Relaxed point defects in OLi2 (Fm-3m)

Each is one defect in a periodic cell, named by the atoms that it adds and removes. Nearby atoms may have rearranged, and its site needn't be the most stable one. Unless it was free, the lattice is the bulk crystal's, which may come from another functional.

Mg in place of one Li atom (Li53MgO27, charge +1), loosely relaxed in r2SCAN:
81
Lattice="-6.8591 0 6.8591 0 6.8591 6.8591 -6.8591 6.8591 0" pbc="T T T"
Li -1.289 1.145 1.144
Li -3.432 3.426 1.147
Li -5.711 5.569 1.144
Li -3.432 1.147 3.426
Li -5.711 3.426 3.428
Li -3.43 3.427 3.425
Li -1.147 3.439 3.438
Li -8.009 5.707 3.44
Li -5.73 5.7 3.445
Li -3.421 5.712 3.437
Li -8.018 7.987 3.444
Li -5.712 8.004 3.581
O -9.144 4.574 4.571
O -4.57 4.574 4.572
O -6.857 6.863 4.58
O -9.142 9.145 4.572
O -4.571 9.147 4.581
Li -5.711 1.144 5.568
Li -8.009 3.441 5.708
Li -5.729 3.447 5.697
Li -3.423 3.434 5.716
Li -10.277 5.708 5.708
Li -7.997 5.719 5.715
Li -5.71 5.721 5.721
Li -3.43 5.72 5.718
Li -1.144 5.713 5.713
Li -10.271 7.988 5.697
Li -7.996 8.006 5.723
Li -3.431 8.001 5.722
Li -7.997 10.287 5.718
Li -5.716 10.285 5.723
Li -5.713 8.003 5.761
O -6.857 4.582 6.86
O -13.692 6.886 6.884
O -9.134 6.859 6.858
O -4.576 6.866 6.864
O -11.456 9.121 6.885
O -6.85 9.141 6.864
O -2.292 9.146 6.859
O -9.142 11.435 6.861
O -4.571 11.424 6.858
Li -8.017 3.448 7.982
Li -5.713 3.58 8.004
Li -10.27 5.701 7.982
Li -7.995 5.722 8.007
Li -3.432 5.722 8.001
Li -5.714 5.765 8
Mg -12.564 8.002 7.988
Li -10.137 8.003 8.004
Li -7.952 8.003 7.998
Li -5.713 8.003 8.005
Li -3.476 8.004 7.999
Li -5.713 10.241 7.999
Li -10.271 10.306 8.014
Li -7.995 10.285 8
Li -8.015 12.56 8.015
O -9.144 4.574 9.143
O -4.57 4.583 9.146
O -11.454 6.884 9.123
O -6.851 6.867 9.139
O -2.292 6.862 9.143
O -13.694 9.124 9.123
O -9.133 9.147 9.145
O -4.575 9.142 9.139
O -6.855 11.425 9.143
Li -5.713 8.003 10.239
Li -7.996 5.72 10.283
Li -5.717 5.723 10.285
Li -10.269 8.02 10.302
Li -7.995 8 10.285
Li -12.555 10.306 10.302
Li -10.276 10.298 10.299
Li -7.996 10.289 10.284
Li -10.287 12.579 10.283
O -9.144 6.861 11.432
O -4.569 6.859 11.421
O -6.858 9.146 11.422
O -13.712 11.432 11.432
Li -8.016 8.019 12.556
Li -10.287 10.287 12.576
Li -12.556 12.562 12.556

Mg in place of one Li atom (Li53MgO27, charge -1), loosely relaxed in r2SCAN:
81
Lattice="-6.8591 0 6.8591 0 6.8591 6.8591 -6.8591 6.8591 0" pbc="T T T"
Li -1.228 1.151 1.145
Li -3.431 3.422 1.134
Li -5.7 5.628 1.146
O -4.564 2.286 2.283
O -0.214 2.281 2.264
O -4.576 6.649 2.267
Li -3.425 1.136 3.424
Li -5.713 3.419 3.429
Li -3.422 3.429 3.428
Li -1.151 3.433 3.426
Li -7.999 5.709 3.437
Li -5.715 5.678 3.429
Li -3.419 5.705 3.428
Li -8.019 7.994 3.431
Li -5.655 8.011 3.624
O -9.132 4.576 4.573
O -4.563 4.584 4.577
O -6.848 6.856 4.594
O -9.122 9.144 4.575
O -4.571 9.135 4.728
Li -5.696 1.147 5.622
Li -7.997 3.437 5.705
Li -5.712 3.43 5.684
Li -3.417 3.426 5.698
Li -10.271 5.707 5.706
Li -7.986 5.721 5.715
Li -5.696 5.718 5.719
Li -3.416 5.716 5.713
Li -1.125 5.724 5.728
Li -10.271 7.988 5.673
Li -7.986 8.011 5.718
Li -3.416 8.003 5.71
Li -7.989 10.29 5.711
Li -5.702 10.291 5.714
Li -5.69 8.018 5.798
O -4.568 2.262 6.635
O -2.266 4.582 6.85
O -6.853 4.601 6.855
O -13.653 6.911 6.91
O -9.11 6.856 6.854
O -4.561 6.857 6.859
O -6.851 9.146 6.861
Li -8.033 3.436 7.985
Li -10.275 5.684 7.989
Li -7.986 5.723 8.012
Li -3.414 5.707 8.002
Li -5.689 5.803 8.013
Li -10.092 8.018 8.034
Li -7.912 8.017 8.015
Li -5.689 8.023 8.019
Li -3.44 7.996 7.987
Li -8.005 10.292 8.001
Li -5.715 10.273 7.991
Li -7.989 12.577 8.016
Li -5.707 3.634 8.058
Mg -12.425 8.162 8.144
Li -10.374 10.204 8.061
O -9.13 4.584 9.139
O -4.571 4.73 9.134
O -6.847 6.86 9.147
O -8.982 9.136 9.134
O -6.863 11.425 9.142
O -9.14 13.705 9.141
Li -10.352 8.065 10.2
Li -12.506 10.203 10.215
Li -10.354 10.222 10.216
Li -7.99 5.718 10.288
Li -5.703 5.704 10.29
Li -7.998 8.005 10.29
Li -5.71 7.994 10.269
Li -7.999 10.28 10.276
Li -10.287 12.57 10.276
O -9.122 6.854 11.441
O -6.867 9.141 11.425
O -13.714 11.442 11.442
O -11.424 13.695 11.423
Li -7.988 8.022 12.575
Li -10.288 10.278 12.566
Li -12.546 12.575 12.574
O -9.14 9.148 13.699
O -11.42 11.432 13.702

Mg in place of one Li atom (Li53MgO27, atomic moments summing to 0.4 μB), loosely relaxed in r2SCAN:
81
Lattice="-6.8591 0 6.8591 0 6.8591 6.8591 -6.8591 6.8591 0" pbc="T T T"
Li -3.431 3.425 1.147
Li -1.298 1.127 1.166
Li -5.73 5.557 1.165
Li -3.426 1.145 3.428
Li -5.711 3.431 3.427
Li -3.427 3.429 3.422
Li -1.139 3.439 3.426
Li -3.417 5.717 3.426
Li -7.964 5.75 3.393
Li -5.764 5.758 3.384
Li -7.959 7.951 3.384
Li -5.735 7.983 3.585
O -2.286 2.286 4.572
O -9.14 4.574 4.567
O -4.57 4.57 4.572
O -4.569 9.147 4.581
O -6.851 6.867 4.68
Li -5.718 1.139 5.607
Li -8.004 3.44 5.704
Li -5.735 3.434 5.704
Li -3.424 3.432 5.714
Li -10.275 5.711 5.704
Li -7.993 5.723 5.711
Li -5.712 5.716 5.714
Li -3.427 5.719 5.709
Li -1.139 5.718 5.705
Li -10.281 7.981 5.705
Li -8.001 8.004 5.715
Li -3.431 7.997 5.719
Li -7.997 10.289 5.709
Li -5.718 10.285 5.719
Li -5.719 7.997 5.774
O -6.855 4.58 6.851
O -2.286 4.57 6.855
O -9.135 6.86 6.851
O -4.574 6.861 6.859
O -11.468 9.108 6.893
O -6.855 9.142 6.859
O -2.296 9.147 6.854
O -4.568 11.419 6.853
Li -8.007 3.454 7.983
Li -5.718 3.537 8.005
Li -10.262 5.709 7.983
Li -7.993 5.723 7.997
Li -5.708 5.747 7.992
Li -3.426 5.715 7.998
Li -10.177 7.997 8.005
Li -7.967 8.007 7.992
Li -5.72 7.995 8.009
Li -3.49 7.996 8.002
Li -5.719 10.224 8.002
Li -10.281 10.294 8.017
Li -8 10.29 7.998
Li -7.956 12.619 8.047
Mg -12.643 7.926 8.07
O -6.836 2.41 9.119
O -9.144 4.571 9.137
O -4.566 4.581 9.14
O -11.303 6.878 9.121
O -6.852 6.863 9.138
O -2.394 6.865 9.137
O -9.134 9.15 9.139
O -4.573 9.143 9.14
O -6.85 11.321 9.135
Li -7.998 5.717 10.281
Li -5.71 5.723 10.28
Li -10.261 8.015 10.29
Li -7.993 8.005 10.28
Li -5.708 8.008 10.251
Li -12.56 10.313 10.289
Li -10.275 10.298 10.292
Li -7.992 10.287 10.275
Li -10.288 12.581 10.276
O -9.144 6.863 11.429
O -4.564 6.861 11.42
O -6.854 9.151 11.42
O -13.711 11.43 11.429
Li -8.007 8.016 12.545
Li -12.559 12.568 12.545
Li -10.288 10.286 12.571
O -6.835 6.881 13.588
